Relaxed crystal structures

Mg30CrVO32 (P4/mmm), relaxed in r2SCAN+U:
{"group": "P4/mmm", "cell": {"a": 8.408, "c": 8.485}, "sites": [["Mg", "1a", 0, 0, 0], ["Mg", "1c", 0.5, 0.5, 0], ["Mg", "2e", 0, 0.5, 0.5], ["Mg", "2f", 0, 0.5, 0], ["Mg", "4j", 0.2501, 0.2501, 0], ["Mg", "4k", 0.25, 0.25, 0.5], ["Mg", "8s", 0.2492, 0, 0.2479], ["Mg", "8t", 0.2493, 0.5, 0.2494], ["Cr", "1b", 0, 0, 0.5], ["V", "1d", 0.5, 0.5, 0.5], ["O", "2g", 0, 0, 0.2344], ["O", "2h", 0.5, 0.5, 0.246], ["O", "4i", 0, 0.5, 0.2504], ["O", "4l", 0.2528, 0, 0], ["O", "4m", 0.2496, 0, 0.5], ["O", "4n", 0.2501, 0.5, 0], ["O", "4o", 0.2452, 0.5, 0.5], ["O", "8r", 0.2501, 0.2501, 0.2506]]}

Sr2CrO3Cl (P4/nmm), relaxed in r2SCAN+U:
{"group": "P4/nmm", "origin": 2, "cell": {"a": 3.937, "c": 14.099}, "sites": [["Sr", "2c", 0.25, 0.25, 0.0952], ["Sr", "2c", 0.25, 0.25, 0.3411], ["Cr", "2c", 0.25, 0.25, 0.7889], ["O", "2c", 0.25, 0.25, 0.9223], ["O", "4f", 0.75, 0.25, 0.2282], ["Cl", "2c", 0.25, 0.25, 0.5797]]}

AgCr(SO4)2 (C2/m), relaxed in r2SCAN+U:
{"group": "C2/m", "cell": {"a": 7.998, "b": 5.16, "c": 7.249, "beta": 91.18}, "sites": [["Ag", "2a", 0, 0, 0], ["Cr", "2c", 0, 0, 0.5], ["S", "4i", 0.3597, 0, 0.7135], ["O", "4i", 0.2401, 0, 0.5556], ["O", "4i", 0.2852, 0, 0.893], ["O", "8j", 0.0305, 0.2657, 0.3044]]}

KCr(SO4)2 (C2/m), relaxed in r2SCAN+U:
{"group": "C2/m", "cell": {"a": 8.058, "b": 5.145, "c": 7.834, "beta": 95.49}, "sites": [["K", "2a", 0, 0, 0], ["Cr", "2c", 0, 0, 0.5], ["S", "4i", 0.3734, 0, 0.6983], ["O", "4i", 0.2419, 0, 0.5536], ["O", "4i", 0.3135, 0, 0.8664], ["O", "8j", 0.0195, 0.2655, 0.3189]]}
